Relaxed surfaces of TaB4Ti2Au2 (P-3m1)

Miller indices refer to the conventional cell with roughly a = 3.0 Å, c = 13.1 Å. A slab's termination, or an adsorbate's site, needn't be the most stable one. Unless it was free, the lattice is the bulk crystal's, which may come from another functional.

A (0001) slab (2 Au, 4 B, 1 Ta and 2 Ti atoms), relaxed in r2SCAN:
9
Lattice="3.067 0 0 -1.5335 2.6561 0 0 0 25.5135" pbc="T T F"
Au 1.534 0.885 7.493
Ti 0 0 9.586
B 1.534 0.885 11.091
B 0 1.771 11.077
Ta 0 0 12.757
B 1.534 0.885 14.437
B 0 1.771 14.423
Ti 0 0 15.928
Au 0 1.771 18.02
